Relaxed structures: Pt3Rh on amorphous ZrO2

The learned potential PET-MAD made the oxide and the electrode by melting and quenching. DFT then relaxed the atoms toward forces of 0.1 eV/Å.

A periodic stack of oxide and electrode (O84Pt62Rh20Zr42), relaxed in r2SCAN:
208
Lattice="10.5 0 0 0 10.5 0 0 0 26.2954" pbc="T T T"
Zr 3.539 2.172 0.012
Zr 1.209 5.888 0.216
Zr 9.428 9.216 0.582
O 3.434 0.148 0.897
Zr 10.149 2.236 0.854
O 8.123 7.51 0.946
Zr 6.873 0.973 0.976
O 0.601 4.108 1.079
O 0.355 7.667 1.08
O 4.861 7.885 1.062
O 0.337 0.181 1.212
O 5.312 2.538 1.216
O 8.093 2.715 1.437
O 7.829 9.761 1.79
Zr 6.879 4.365 1.895
O 4.996 5.449 1.898
O 2.716 2.342 2.014
O 2.253 5.965 2.051
O 2.649 8.614 2.319
Zr 2.044 0.057 2.406
Zr 4.003 7.079 2.801
Zr 7.394 7.936 2.778
O 0.074 2.339 2.9
O 7.792 5.829 2.914
O 6.067 0.776 2.953
Zr 1.487 3.95 3.011
Zr 0.951 7.498 3.1
Zr 4.525 2.292 3.222
O 9.285 7.863 3.472
O 0.237 5.554 3.577
O 6.162 3.634 3.653
O 0.769 9.522 3.758
O 3.397 3.954 3.939
O 5.626 7.692 3.872
O 3.23 0.692 3.991
O 8.841 0.492 4.08
O 2.617 7.088 4.394
Zr 9.123 6.026 4.711
Zr 6.845 0.492 4.821
O 8.791 4.001 4.821
Zr 9.821 2.13 4.907
O 1.114 3.292 4.983
O 7.673 8.951 5.083
Zr 9.781 9.44 5.138
O 5.19 1.909 5.223
Zr 6.639 3.814 5.623
O 7.178 6.042 5.551
O 0.103 7.485 5.553
O 7.721 2.006 5.798
Zr 2.957 3.859 5.94
O 5.451 9.853 5.909
Zr 3.683 0.361 5.953
Zr 6.155 7.771 6.083
O 10.352 0.575 6.165
Zr 2.148 7.437 6.343
O 4.893 4.513 6.368
O 4.231 7.454 6.533
O 2.279 9.497 6.478
O 2.912 2.032 6.726
O 2.101 5.418 6.783
Pt 9.307 4.167 6.869
Pt 10.449 0.236 8.429
Pt 5.292 0.082 8.547
Pt 5.122 5.218 8.477
Pt 8.389 1.996 8.619
Pt 5.806 2.677 8.583
Pt 0.475 2.812 8.639
Pt 4.548 7.921 8.605
Pt 2.502 9.948 8.638
Pt 7.809 9.917 8.58
Rh 3.164 2.01 8.719
Pt 7.169 7.29 8.651
Pt 9.756 8.034 8.67
Pt 2.477 4.651 8.757
Rh 7.705 4.667 8.822
Pt 10.247 5.387 8.864
Pt 1.811 7.318 9.059
Pt 3.047 0.712 10.937
Pt 0.444 0.782 10.904
Pt 5.862 5.902 10.852
Pt 5.778 8.569 10.867
Pt 5.713 0.715 11.006
Pt 8.318 0.716 10.973
Pt 3.132 3.347 10.967
Rh 5.781 3.317 11.027
Pt 8.403 3.331 11.013
Pt 3.24 5.961 10.991
Pt 8.49 5.971 11.031
Pt 3.166 8.602 11.031
Pt 8.386 8.59 10.977
Pt 0.502 8.658 11.015
Rh 0.505 3.411 11.121
Pt 0.594 6 11.219
Rh 7.011 1.997 13.045
Pt 1.782 1.994 13.136
Pt 4.375 1.989 13.07
Pt 9.649 2.017 13.092
Pt 4.457 4.611 13.054
Pt 7.093 4.62 13.068
Pt 4.494 7.252 13.087
Pt 7.098 7.27 13.101
Pt 4.428 9.875 13.12
Rh 7.05 9.886 13.072
Pt 9.683 9.88 13.105
Rh 1.841 4.586 13.158
Rh 9.728 4.624 13.15
Pt 1.872 7.269 13.196
Rh 9.729 7.271 13.169
Pt 1.83 9.902 13.161
Pt 8.32 0.641 15.143
Pt 5.672 0.652 15.077
Pt 5.725 3.343 15.116
Pt 0.544 0.626 15.209
Pt 0.493 3.274 15.244
Rh 3.135 3.299 15.192
Pt 8.341 3.326 15.22
Pt 0.532 5.928 15.192
Pt 3.195 5.958 15.198
Pt 5.775 5.983 15.201
Pt 8.401 5.999 15.165
Pt 0.539 8.513 15.227
Rh 3.25 8.581 15.218
Rh 5.813 8.558 15.18
Rh 8.37 8.559 15.156
Rh 1.965 1.828 16.965
Pt 4.453 1.862 17.049
Rh 1.882 4.774 17.129
Pt 9.312 1.84 17.281
Pt 9.618 4.948 17.282
Pt 9.639 9.365 17.297
Pt 1.979 9.547 17.253
Pt 6.899 0.427 17.426
Rh 4.508 4.974 17.37
Pt 7.078 5.674 17.438
Rh 7.156 8.307 17.403
Pt 4.672 9.365 17.374
Pt 6.852 3.105 17.497
Rh 0.556 7.174 17.614
Pt 3.19 7.163 17.704
Rh 0.588 0.596 18.686
Pt 0.6 3.164 18.684
Rh 8.662 0.218 19.318
O 7.153 7.9 19.469
O 4.866 9.862 19.542
O 6.574 3.325 19.607
O 4.518 5.121 19.624
O 0.701 7.141 19.772
Zr 6.492 6.026 20.003
O 3.481 1.945 20.159
Zr 10.254 5.363 20.305
Zr 3.018 6.532 20.305
O 8.26 5.043 20.421
O 1.287 0.417 20.539
O 1.823 4.804 20.457
Zr 0.474 8.989 20.6
O 7.334 0.871 20.674
O 10.212 3.164 20.653
Zr 4.843 3.333 20.669
Zr 6.501 9.414 20.695
Zr 8.103 2.749 20.792
Zr 3.432 10.44 20.818
O 5.007 7.41 20.902
O 8.995 9.434 20.994
O 2.507 8.553 21.098
Zr 1.74 2.683 21.294
O 5.932 5.135 21.885
O 3.442 3.641 22.072
O 5.036 10.396 22.076
O 6.013 2.543 22.243
O 10.225 5.786 22.203
O 7.043 8.171 22.436
O 2.482 1.059 22.49
O 3.145 6.287 22.529
O 0.341 8.491 22.627
O 8.551 3.125 22.797
Zr 5.257 7.1 22.962
Zr 8.808 9.196 23.056
O 1.148 3.382 23.205
O 7.447 0.157 23.451
O 10.112 0.391 23.586
Zr 2.029 7.71 23.62
Zr 6.372 4.027 23.671
O 3.946 8.501 23.713
Zr 5.453 0.985 23.807
Zr 2.927 4.457 23.827
Zr 9.954 4.684 23.84
O 7.895 5.384 23.846
Zr 1.58 0.669 24.206
O 4.858 5.37 24.177
Zr 8.656 1.663 24.272
O 4.392 2.855 24.448
O 1.351 5.79 24.359
O 3.659 0.538 24.77
O 6.815 2.338 24.849
O 1.768 9.308 24.934
O 5.967 7.415 25.016
O 8.962 8.488 24.982
O 9.708 3.067 25.252
Zr 7.88 6.683 25.449
O 9.761 5.787 25.603
O 2.978 7.171 25.702
O 1.57 1.921 25.78
O 5.81 10.498 25.816
Zr 3.966 9.156 25.853
O 3.101 4.49 25.998
O 8.746 0.699 26.171
Zr 4.722 6.024 26.231
O 6.678 5.115 26.258

A periodic stack of oxide and electrode (O84Pt62Rh20Zr42), relaxed in r2SCAN:
208
Lattice="10.5 0 0 0 10.5 0 0 0 27.2136" pbc="T T T"
Zr 1.954 3.385 0.342
O 7.876 9.768 0.324
O 2.606 1.444 0.818
Zr 9.173 3.285 0.758
O 5.272 1.51 0.875
O 0.353 4.787 1.091
O 3.136 7.176 1.431
O 0.253 7.378 1.425
O 0.298 2.331 1.496
O 8.152 4.899 1.48
Zr 9.171 8.78 1.525
O 7.852 1.901 1.584
O 0.519 9.95 1.697
O 5.779 5.862 1.753
Zr 2.338 9.073 1.779
O 3.374 3.891 1.903
Zr 3.946 1.842 2.375
O 3.907 10.213 2.45
Zr 3.932 5.773 2.68
O 8.167 7.572 2.778
Zr 0.151 5.954 2.884
O 8.881 10.218 2.995
Zr 0.199 0.964 3.073
Zr 7.189 5.359 3.222
O 2.171 1.597 3.591
O 6.84 3.43 3.58
O 2 5.801 3.613
O 6.373 9.897 3.648
Zr 7.419 1.294 3.655
O 2.289 8.891 3.823
O 9.295 2.183 3.937
O 5.101 1.601 4.031
O 9.239 5.07 4.007
O 4.284 7.455 4.202
O 5.146 5.102 4.279
Zr 4.441 9.546 4.339
O 10.442 7.388 4.394
Zr 7.728 8.69 4.558
O 7.288 6.529 4.983
O 0.435 0.558 5.207
Zr 1.924 7.382 5.168
Zr 5.596 3.273 5.3
O 8.431 10.352 5.431
Zr 2.24 1.536 5.631
O 7.241 2.142 5.679
O 3.536 3.171 5.843
O 5.909 8.567 5.846
Zr 9.322 6.102 5.874
Zr 5.308 6.562 5.895
O 3.558 10.476 5.881
Zr 9.326 2.435 5.991
O 0.874 3.101 6.017
O 0.784 5.831 6.228
O 3.32 6.197 6.29
O 8.81 8.044 6.462
O 1.3 8.75 6.508
O 8.867 4.292 6.673
O 5.861 4.715 6.733
Zr 10.021 9.777 6.658
Zr 2.188 4.495 6.818
O 9.648 1.132 7.458
Pt 6.925 8.385 7.777
Pt 2.455 10.083 7.798
Pt 2.116 2.221 8.737
Rh 6.21 4.412 8.674
Rh 8.706 4.797 8.654
Pt 4.288 0.869 9.172
Pt 2.336 7.577 9.153
Pt 4.788 8.705 9.211
Pt 6.715 0.253 9.306
Pt 1.98 4.97 9.339
Pt 0.412 9.361 9.391
Pt 9.275 0.9 9.467
Pt 10.211 6.727 9.481
Pt 4.468 6.062 9.638
Pt 10.402 3.204 9.671
Pt 8.447 8.77 9.841
Pt 7.092 6.585 9.859
Pt 4.154 3.374 9.964
Pt 7.507 2.681 10.198
Pt 2.656 10.032 10.637
Pt 8.929 4.854 11.34
Pt 6.029 4.667 11.406
Pt 1.308 6.915 11.523
Pt 5.614 1.251 11.562
Pt 3.855 7.699 11.63
Rh 6.226 8.886 11.551
Pt 0.398 1.273 11.658
Rh 1.119 4.204 11.733
Pt 8.272 0.327 11.778
Pt 2.951 1.841 11.909
Rh 3.434 5.085 12.161
Pt 9.434 8.233 12.283
Pt 7.304 6.644 12.593
Pt 1.281 9.332 12.673
Pt 7.493 3.049 12.933
Rh 4.096 10.017 12.863
Pt 4.831 3.216 13.321
Pt 10.486 5.911 13.44
Pt 10.07 3.207 13.465
Rh 2.177 3.492 13.917
Rh 2.513 7.043 13.854
Pt 5.203 7.702 13.903
Pt 7.371 9.291 13.887
Pt 8.748 1.117 14.241
Pt 0.89 1.066 14.285
Pt 6.103 1.132 14.31
Pt 3.484 1.312 14.721
Pt 7.113 4.93 14.689
Rh 4.429 5.309 14.695
Rh 9.989 9.31 14.707
Pt 8.656 7.092 14.942
Pt 2.237 9.412 15.198
Rh 4.804 9.767 15.627
Pt 9.814 4.773 15.695
Pt 2.018 5.09 15.883
Pt 0.706 7.349 15.939
Pt 3.748 7.391 16.231
Rh 6.749 2.867 16.258
Pt 6.528 7.975 16.331
Pt 7.569 0.015 16.36
Pt 4.136 3.307 16.441
Pt 9.363 2.35 16.523
Pt 1.536 2.552 16.503
Pt 0.387 0.015 16.819
Pt 5.833 5.5 16.896
Rh 9.138 8.487 17.33
Pt 5.421 0.93 17.581
Rh 8.162 4.65 17.608
Pt 3.013 10.253 17.669
Pt 10.196 6.191 18.229
Rh 2.328 6.396 18.185
Rh 1.122 8.525 18.478
Pt 8.998 0.33 18.609
Rh 7.518 6.853 18.57
Rh 1.402 3.998 18.702
Pt 4.859 7.163 18.679
Rh 6.701 9.54 18.698
Pt 3.416 2.042 18.828
Pt 6.494 3.073 18.794
Pt 4.159 4.49 18.788
Rh 0.934 1.399 18.888
Pt 9.298 2.934 19.04
O 4.997 8.915 19.854
O 7.668 8.274 20.134
Zr 9.713 8.364 20.379
Zr 3.259 9.99 20.54
O 1.475 4.909 20.556
O 2.075 8.355 20.571
O 6.11 2.805 20.758
O 8.9 3.578 20.996
O 4.052 4.663 20.981
Zr 2.938 6.375 21.011
Zr 4.14 2.759 21.487
O 2.589 1.238 21.595
Zr 6.128 8.626 21.626
O 9.767 9.867 21.574
Zr 10.386 4.714 21.667
O 9.839 6.745 21.733
O 4.52 7.196 22.074
O 4.615 10.094 22.073
Zr 7.261 3.353 22.324
O 7.088 7 22.446
O 7.181 10.202 22.424
O 1.935 6.15 22.855
O 5.495 2.151 23.032
O 0.623 3.569 23.19
O 8.753 4.619 23.335
O 1.518 9.711 23.255
O 3.159 3.183 23.408
O 6.01 4.632 23.369
Zr 9.042 10.441 23.385
Zr 1.928 1.13 23.508
O 8.246 2.043 23.451
Zr 8.685 6.67 23.579
Zr 5.684 0.206 23.913
Zr 5.306 6.608 23.87
Zr 1.312 7.914 24.078
O 9.496 8.489 24.08
O 5.838 8.628 24.052
O 0 1.2 24.223
Zr 2.001 4.667 24.45
O 3.551 0.561 24.585
O 0.148 6.045 24.625
O 3.287 7.757 24.559
Zr 9.556 3.146 24.682
Zr 4.941 3.419 24.77
O 3.969 5.322 24.787
O 7.246 6.617 25.03
O 7.628 10.36 24.976
O 5.737 1.673 25.5
O 0.793 3.392 25.813
Zr 7.027 8.601 25.936
O 3.377 2.932 26.114
O 1.146 7.895 26.091
O 8.647 2.173 26.324
O 6.143 4.191 26.27
O 8.999 4.724 26.299
O 5.576 9.948 26.384
O 2.1 5.511 26.52
O 5.428 7.18 26.532
Zr 3.349 7.31 26.493
Zr 3.939 0.725 26.604
Zr 0.004 6.251 26.751
Zr 7.055 1.05 27.025
Zr 6.995 5.678 27.067
O 8.576 7.366 27.077
O 3.121 9.338 27.102

A periodic stack of oxide and electrode (O84Pt62Rh20Zr42), relaxed in r2SCAN:
208
Lattice="10.5 0 0 0 10.5 0 0 0 26.8149" pbc="T T T"
Zr 7.682 9.678 0.036
Zr 4.542 0.4 0.065
O 2.848 2.163 0.237
O 5.438 2.365 0.19
Zr 3.822 4.056 0.228
O 5.514 5.3 0.242
Zr 7.532 2.352 0.42
O 9.341 3.43 0.455
O 1.292 8.048 0.691
O 0.568 0.78 0.938
O 2.837 10.12 0.886
O 2.658 5.587 1.025
O 8.49 0.777 1.253
O 7.794 6.046 1.346
O 6.121 10.198 1.287
O 8.951 8.851 1.54
Zr 5.702 6.558 1.808
O 1.101 3.248 1.876
O 4.351 8.075 1.912
O 0.008 5.696 2.137
Zr 2.353 1.494 2.215
O 7.274 3.102 2.33
O 4.348 1.028 2.425
O 3.738 3.581 2.402
Zr 2.371 8.508 2.417
Zr 9.46 3.831 2.574
Zr 9.044 7.131 2.717
Zr 9.792 10.44 2.655
Zr 2.008 4.865 2.978
O 6.837 7.876 2.969
O 1.476 10.343 3.127
Zr 5.53 2.584 3.227
Zr 5.494 9.655 3.193
O 9.803 1.934 3.414
O 0.087 8.38 3.445
O 5.501 5.66 3.497
O 2.347 6.816 3.605
O 8.419 5.17 3.718
O 3.64 9.386 3.984
O 6.317 0.813 4.076
O 0.259 4.188 4.294
O 2.308 1.952 4.36
O 8.769 10.037 4.404
O 2.789 4.707 4.948
Zr 6.414 6.848 4.873
O 8.623 7.298 4.887
O 5.324 3.189 5.084
O 6.094 8.907 5.132
Zr 2.47 10.454 5.246
Zr 0.111 2.277 5.355
Zr 9.324 5.311 5.544
Zr 10.177 8.668 5.524
O 0.471 0.27 5.66
Zr 2.599 6.591 5.711
O 0.415 6.543 5.843
O 4.605 6.819 5.845
Zr 7.307 10.312 5.825
O 1.817 8.583 5.907
Zr 3.26 3.019 6.081
O 8.97 3.308 6.114
O 7.18 5.425 6.189
O 3.66 0.959 6.479
O 6.969 1.588 6.738
O 1.395 2.932 6.685
Zr 6.497 3.54 6.818
O 8.804 9.332 6.862
O 4.599 3.66 7.469
Pt 4.599 7.539 7.803
Pt 10.322 6.397 8.077
Pt 1.687 8.403 8.127
Pt 3.812 10.053 8.12
Pt 9.064 4.06 8.23
Pt 7.162 6.467 8.236
Pt 2.499 5.91 8.516
Rh 8.835 8.57 8.736
Pt 6.415 9.56 8.703
Pt 7.315 1.557 8.813
Pt 3.466 3.553 9.221
Pt 10.031 1.821 9.291
Pt 2.129 1.208 9.411
Pt 6.899 4.042 9.746
Pt 4.833 1.325 9.753
Pt 0.853 4.307 9.822
Rh 0.309 9.852 9.762
Pt 4.922 5.882 9.861
Rh 9.014 5.777 10.165
Pt 4.134 8.423 10.191
Pt 6.915 7.588 10.566
Rh 8.48 10.476 10.593
Pt 1.589 7.823 10.685
Pt 6.945 1.95 11.39
Pt 9.326 3.374 11.383
Pt 9.479 8.145 11.364
Pt 2.296 2.82 11.481
Rh 4.914 3.796 11.466
Pt 2.838 5.508 11.492
Pt 5.972 9.943 11.458
Pt 2.666 10.138 11.514
Pt 0.158 1.02 11.801
Pt 7.006 5.471 12.111
Pt 0.196 5.735 12.125
Rh 4.401 1.342 12.38
Pt 3.401 7.924 12.757
Pt 6.019 7.88 13.126
Pt 8.011 9.644 13.238
Pt 8.573 1.777 13.497
Rh 0.751 3.445 13.528
Pt 0.766 7.887 13.475
Pt 6.228 3.224 13.64
Rh 8.694 7.09 13.615
Pt 2.087 1.049 13.711
Pt 8.855 4.429 13.745
Pt 4.784 5.667 13.746
Pt 3.465 3.368 13.841
Pt 2.134 5.694 14.106
Pt 10.348 10.171 14.105
Pt 5.923 0.605 14.321
Rh 3.894 9.618 14.626
Pt 7.147 5.74 15.309
Pt 10.318 1.951 15.546
Rh 10.352 5.743 15.46
Pt 5.111 7.521 15.678
Pt 2.435 7.69 15.738
Pt 7.726 8.372 15.725
Pt 8.027 0.51 15.868
Pt 3.731 1.625 15.86
Pt 7.758 3.14 15.851
Rh 1.821 3.87 15.934
Pt 5.088 4.014 15.97
Pt 1.734 10.313 16.001
Rh 10.333 8.318 16.063
Rh 5.63 9.888 16.692
Pt 10.082 3.937 17.308
Pt 3.287 5.614 17.269
Pt 5.815 1.86 17.496
Pt 8.54 6.168 17.531
Rh 10.149 0.111 17.555
Rh 1.415 1.971 17.687
Pt 5.896 5.83 17.817
Pt 0.731 6.254 17.861
Rh 3.565 3.132 18.106
Rh 4.216 8.072 18.078
Pt 1.595 8.746 18.125
Pt 3.474 0.299 18.157
Rh 7.573 3.533 18.326
Pt 6.871 8.203 18.442
Pt 7.691 0.184 18.475
Rh 9.496 8.357 18.641
Rh 9.546 2.105 19.013
O 3.902 3.872 19.985
O 1.537 5.952 19.968
Zr 7.832 5.536 20.085
Zr 3.487 5.922 20.054
O 2.508 0.012 20.161
O 4.11 7.837 20.178
O 6.912 3.819 20.34
O 5.258 1.181 20.597
O 10.099 8.644 20.572
O 0.101 2.082 20.744
Zr 4.449 9.844 20.659
Zr 0.571 0.034 20.833
O 9.51 5.07 21.074
Zr 5.22 2.982 21.228
Zr 0.387 6.749 21.454
O 6.941 6.726 21.477
Zr 8.102 8.838 21.594
O 6.166 9.354 21.698
O 9.051 0.075 21.942
O 1.918 7.811 22.094
Zr 10.394 3.49 22.211
O 3.94 5.463 22.178
O 1.216 0.093 22.656
O 9.347 7.503 22.671
O 3.82 10.035 22.689
O 0.965 5.243 22.779
O 3.994 2.591 22.878
O 6.147 4.054 22.944
Zr 5.921 6.122 23.049
O 1.583 2.855 23.171
O 6.685 1.198 23.286
O 9.279 2.592 23.533
Zr 2.781 4.472 23.606
Zr 2.623 1.078 23.691
O 4.849 7.788 23.693
O 7.698 9.196 23.716
Zr 2.795 8.119 23.795
Zr 5.643 9.86 23.779
Zr 8.636 0.734 23.854
O 7.432 6.248 24.31
Zr 5.796 2.72 24.477
Zr 9.175 7.818 24.662
O 4.516 1.057 24.841
O 2.712 6.321 24.79
O 4.236 4.012 25.022
O 0.811 8.01 24.961
O 2.739 9.757 25.043
O 1.067 1.218 25.219
O 9.528 9.806 25.451
O 7.252 3.698 25.593
O 7.537 1.011 25.667
O 1.646 4.232 25.816
O 9.783 6.043 25.778
O 5.72 9.53 25.791
Zr 7.79 5.56 26.218
O 7.807 7.774 26.196
Zr 1.099 9.81 26.25
Zr 1.264 6.312 26.297
Zr 0.733 2.621 26.641

A periodic stack of oxide and electrode (O84Pt62Rh20Zr42), relaxed in r2SCAN:
208
Lattice="10.5 0 0 0 10.5 0 0 0 26.4411" pbc="T T T"
Zr 7.858 5.327 0.021
Zr 6.785 1.836 0.127
O 8.715 3.179 0.08
O 2.307 5.982 0.061
Zr 4.026 9.614 0.239
O 8.189 0.058 0.252
Zr 4.436 6.092 0.379
O 0.026 1.411 0.856
O 8.48 7.332 0.997
O 2.68 0.103 1.239
O 0.615 3.859 1.24
O 0.045 9.162 1.211
O 5.139 1.561 1.328
O 3.708 7.852 1.283
O 3.701 4.365 1.484
O 0.497 6.708 1.79
O 5.599 9.34 1.889
O 8.086 4.692 2.001
O 7.581 1.838 2.109
Zr 9.314 2.928 2.092
Zr 1.868 5.213 2.059
O 5.626 6.308 2.075
Zr 1.034 0.181 2.343
Zr 4.011 2.532 2.656
Zr 9.579 7.871 2.817
Zr 6.623 0.216 3.053
Zr 4.65 7.889 3.186
O 8.414 9.584 3.2
O 10.182 1.464 3.381
O 2.297 1.554 3.382
Zr 6.758 5.207 3.426
O 2.938 6.573 3.513
O 10.139 4.008 3.715
O 5.259 3.826 3.775
O 2.494 4.021 3.842
O 5.129 1.333 3.947
O 0.484 9.295 3.874
O 8.076 6.757 3.979
O 0.074 6.747 4.461
O 5.948 9.117 4.511
Zr 0.972 2.704 4.579
O 3.37 8.915 4.614
O 5.446 6.434 4.689
O 7.614 1.136 4.794
Zr 9.32 0.083 4.923
O 7.64 4.164 4.985
Zr 3.803 5.138 5.033
Zr 1.739 7.756 5.148
Zr 9.487 5.212 5.35
Zr 6.07 2.456 5.491
Zr 7.186 7.771 5.658
O 0.315 1.251 5.809
O 8.579 9.069 5.948
O 0.5 4.081 6.099
O 2.625 6.237 6.124
O 4.368 3.549 6.203
Zr 4.503 9.651 6.24
O 5.269 0.891 6.523
O 8.403 6.369 6.715
O 5.681 8.161 6.927
Pt 10.466 0.416 7.624
Pt 1.67 8.867 7.618
Pt 7.849 2.69 7.725
Pt 1.404 4.678 7.86
Pt 10.189 6.927 7.866
Rh 3.457 2.894 7.985
Pt 7.612 5.284 8.414
Pt 5.678 7.173 8.773
Rh 10.224 2.732 8.869
Rh 2.231 0.744 8.996
Pt 5.776 3.454 9.049
Pt 3.978 9.264 8.959
Pt 3.695 5.164 9.343
Pt 8.531 0.804 9.409
Pt 1.73 6.941 9.457
Pt 10.14 9.188 9.467
Rh 4.75 1.185 9.675
Pt 6.522 9.533 9.832
Rh 8.252 7.417 9.893
Pt 10.092 5.185 9.956
Pt 1.936 3.147 10.109
Pt 8.098 3.402 10.454
Pt 6.04 5.534 10.744
Pt 2.014 9.299 10.91
Rh 0.273 0.981 10.982
Pt 3.966 7.307 10.987
Pt 6.809 1.263 11.387
Pt 4.348 3.404 11.378
Pt 10.484 7.415 11.494
Rh 2.908 1.186 11.557
Rh 8.649 9.631 11.558
Pt 1.982 5.258 11.751
Pt 4.699 9.759 11.849
Pt 10.358 3.462 12.039
Pt 6.62 7.786 11.996
Pt 8.414 5.598 12.054
Pt 6.636 3.66 12.771
Pt 8.906 1.423 13.095
Pt 4.403 5.652 13.121
Pt 2.397 7.557 13.147
Pt 0.45 9.577 13.077
Rh 4.931 1.618 13.264
Pt 1.103 1.674 13.464
Pt 6.89 10.051 13.518
Pt 0.113 5.634 13.591
Pt 8.827 7.83 13.607
Rh 3.017 3.469 13.663
Rh 3.106 10.337 13.832
Rh 6.806 6.143 14.123
Rh 4.938 8.081 14.088
Pt 8.808 3.762 14.404
Rh 6.911 1.866 15.124
Pt 9.125 9.991 15.051
Pt 5.512 4.181 15.173
Pt 0.644 7.882 15.245
Pt 1.873 5.282 15.345
Pt 5.287 10.207 15.624
Pt 1.159 0.11 15.696
Pt 4.146 2.059 15.721
Pt 9.013 6.136 15.716
Rh 7.077 8.278 15.685
Pt 1.612 2.648 15.85
Pt 3.039 8.688 15.807
Pt 4.206 6.345 16.03
Pt 9.511 1.843 16.184
Rh 6.63 6.08 16.904
Pt 7.564 3.599 17.032
Rh 0.015 4.265 16.963
Pt 7.493 0.063 17.111
Pt 0.715 6.729 17.648
Pt 8.939 8.219 17.731
Pt 5.022 4.207 17.794
Pt 2.503 4.743 17.85
Pt 1.591 9.184 17.87
Rh 5.639 1.568 17.992
Pt 3.047 2.045 18.074
Pt 4.029 10.001 18.057
Rh 8.802 5.662 18.25
Pt 6.201 8.389 18.153
Pt 9.751 0.228 18.283
Rh 3.562 7.338 18.301
Pt 9.341 2.946 18.761
O 0.618 9.939 19.727
O 7.743 5.763 19.954
Zr 7.465 0.238 20.136
O 2.987 1.337 20.099
O 5.618 1.313 20.108
O 0.438 2.751 20.081
O 5.218 4.328 20.323
O 3.218 7.941 20.343
O 6.037 9.072 20.348
O 0.416 6.478 20.388
Zr 7.261 3.88 20.506
O 8.21 2.068 20.599
Zr 1.161 8.279 20.721
O 2.705 4.578 20.824
Zr 7.396 7.484 20.829
Zr 0.62 4.581 20.942
Zr 4.037 6.104 20.854
O 8.61 9.106 20.904
Zr 4.226 10.088 20.853
Zr 1.035 1.071 21.014
Zr 3.998 2.808 21.163
O 9.069 4.309 21.725
O 2.358 9.871 21.837
O 5.816 6.606 21.891
O 9.885 0.677 22.008
O 7.216 0.29 22.344
O 2.017 2.293 22.295
O 4.436 1.157 22.394
O 6.687 3.284 22.367
O 8.512 7.115 22.563
O 0.429 8.594 22.607
O 3.321 6.799 22.743
O 4.717 9.073 22.808
Zr 8.499 2.007 22.885
O 0.837 5.045 22.884
O 3.983 3.766 23.047
Zr 9.015 9.284 22.979
Zr 9.291 5.409 23.464
Zr 2.47 8.746 23.749
Zr 5.665 0.229 23.829
Zr 5.456 7.338 23.854
O 9.622 3.278 24.033
Zr 2.869 1.933 24.109
O 6.96 8.798 24.096
O 9.129 0.379 24.241
Zr 5.769 3.746 24.195
Zr 2.499 5.412 24.161
O 7.436 5.145 24.322
O 1.364 7.018 24.424
O 7.087 1.919 24.474
O 3.44 10.46 24.637
O 4.573 5.482 24.767
O 1.036 1.345 24.948
O 4.757 2.11 24.957
O 2.082 3.638 25.061
O 3.986 8.002 25.144
O 9.356 8.494 25.184
O 1.396 9.159 25.508
O 9.781 5.612 25.565
Zr 0.219 3.048 25.747
O 5.838 10.261 25.857
Zr 10.253 10.417 25.855
O 6.307 6.957 25.955
Zr 0.45 7.369 26.247
Zr 7.516 8.75 26.184
O 6.244 3.968 26.336
